Relaxed crystal structures

K4PdP2S8 (P-1), relaxed in r2SCAN+rVV10:
{"group": "P-1", "cell": {"a": 6.336, "b": 6.812, "c": 8.938, "alpha": 88.42, "beta": 81.83, "gamma": 84.38}, "sites": [["K", "2i", 0.2488, 0.7849, 0.5286], ["K", "2i", 0.2959, 0.3338, 0.141], ["Pd", "1a", 0, 0, 0], ["P", "2i", 0.1727, 0.2721, 0.7371], ["S", "2i", 0.137, 0.807, 0.1921], ["S", "2i", 0.218, 0.5329, 0.8213], ["S", "2i", 0.2444, 0.2631, 0.5097], ["S", "2i", 0.3288, 0.0409, 0.8491]]}

KNaPdS2 (Pmmn), relaxed in r2SCAN+rVV10:
{"group": "Pmmn", "origin": 2, "cell": {"a": 3.552, "b": 6.859, "c": 8.803}, "sites": [["K", "2b", 0.25, 0.75, 0.444], ["Na", "2b", 0.25, 0.75, 0.0539], ["Pd", "2a", 0.25, 0.25, 0.2308], ["S", "4e", 0.25, 0.5217, 0.7687]]}

KLiPdS2 (C2/m), relaxed in r2SCAN+rVV10:
{"group": "C2/m", "cell": {"a": 13.552, "b": 3.547, "c": 9.744, "beta": 118.65}, "sites": [["K", "4i", 0.6195, 0, 0.4575], ["Li", "4i", 0.9131, 0, 0.0678], ["Pd", "4i", 0.7511, 0, 0.2058], ["S", "4i", 0.1369, 0, 0.2087], ["S", "4i", 0.372, 0, 0.2172]]}

KPdS2 (C2/m), relaxed in r2SCAN+rVV10:
{"group": "C2/m", "cell": {"a": 11.675, "b": 3.515, "c": 10.064, "beta": 119.04}, "sites": [["K", "4i", 0.0601, 0, 0.3587], ["Pd", "4i", 0.7051, 0, 0.1682], ["S", "4i", 0.0924, 0, 1.0023], ["S", "4i", 0.3208, 0, 0.3352]]}

K2Pd3S6 (C2/m), relaxed in r2SCAN+rVV10:
{"group": "C2/m", "cell": {"a": 11.443, "b": 3.509, "c": 11.757, "beta": 96.62}, "sites": [["K", "4i", 0.6064, 0, 0.3941], ["Pd", "2a", 0, 0, 0], ["Pd", "4i", 0.3143, 0, 0.2472], ["S", "4i", 0.5749, 0, 0.1201], ["S", "4i", 0.7599, 0, 0.1204], ["S", "4i", 0.8748, 0, 0.374]]}

KPdS2 (C2/m), relaxed in r2SCAN:
{"group": "C2/m", "cell": {"a": 11.904, "b": 3.532, "c": 10.338, "beta": 120.42}, "sites": [["K", "4i", 0.055, 0, 0.3553], ["Pd", "4i", 0.7031, 0, 0.1738], ["S", "4i", 0.0928, 0, 0.0084], ["S", "4i", 0.3181, 0, 0.3393]]}

K2Pd3Se4S2 (C2/m), relaxed in r2SCAN:
{"group": "C2/m", "cell": {"a": 11.66, "b": 3.619, "c": 12.339, "beta": 96.33}, "sites": [["K", "4i", 0.6073, 0, 0.4021], ["Pd", "2a", 0, 0, 0], ["Pd", "4i", 0.3229, 0, 0.2574], ["Se", "4i", 0.564, 0, 0.1287], ["Se", "4i", 0.7731, 0, 0.1267], ["S", "4i", 0.8747, 0, 0.3781]]}

KNaPd2S4 (P21/m), relaxed in r2SCAN+rVV10:
{"group": "P2_1/m", "cell": {"a": 11.103, "b": 3.49, "c": 9.804, "beta": 118.11}, "sites": [["K", "2e", 0.3105, 0.25, 0.3614], ["Na", "2e", 0.1893, 0.25, 0.6397], ["Pd", "2e", 0.4612, 0.75, 0.1586], ["Pd", "2e", 0.0432, 0.75, 0.8247], ["S", "2e", 0.3403, 0.25, -0.0093], ["S", "2e", 0.1511, 0.25, 0.9986], ["S", "2e", 0.5836, 0.25, 0.3302], ["S", "2e", 0.9391, 0.25, 0.6471]]}

KNaPd2S4 (C2/m), relaxed in r2SCAN+rVV10:
{"group": "C2/m", "cell": {"a": 17.58, "b": 3.49, "c": 11.031, "beta": 96.04}, "sites": [["K", "4i", 0.0713, 0, 0.1325], ["Na", "4i", 0.433, 0, 0.3751], ["Pd", "4i", 0.6674, 0, 0.384], ["Pd", "4i", 0.8351, 0, 0.1344], ["S", "4i", 0.2514, 0, 0.3495], ["S", "4i", 0.2494, 0, 0.1556], ["S", "4i", 0.081, 0, 0.4178], ["S", "4i", 0.4222, 0, 0.1174]]}

KNaPd2S4 (C2/m), relaxed in r2SCAN+rVV10:
{"group": "C2/m", "cell": {"a": 22.414, "b": 3.488, "c": 10.623, "beta": 127.02}, "sites": [["K", "4i", 0.0208, 0, 0.3462], ["Na", "4i", 0.2214, 0, 0.6307], ["Pd", "4i", 0.843, 0, 0.1536], ["Pd", "4i", 0.8927, 0, 0.8364], ["S", "4i", 0.319, 0, 0.9821], ["S", "4i", 0.4224, 0, 0.0121], ["S", "4i", 0.3776, 0, 0.335], ["S", "4i", 0.3553, 0, 0.6551]]}

KPdS2 (P2/m), relaxed in r2SCAN+rVV10:
{"group": "P2/m", "cell": {"a": 5.797, "b": 3.501, "c": 8.58, "beta": 95.65}, "sites": [["K", "2m", 0.2339, 0, 0.3536], ["Pd", "2m", 0.2627, 0, 0.8541], ["S", "2n", 0.184, 0.5, 0.0224], ["S", "2n", 0.295, 0.5, 0.6741]]}
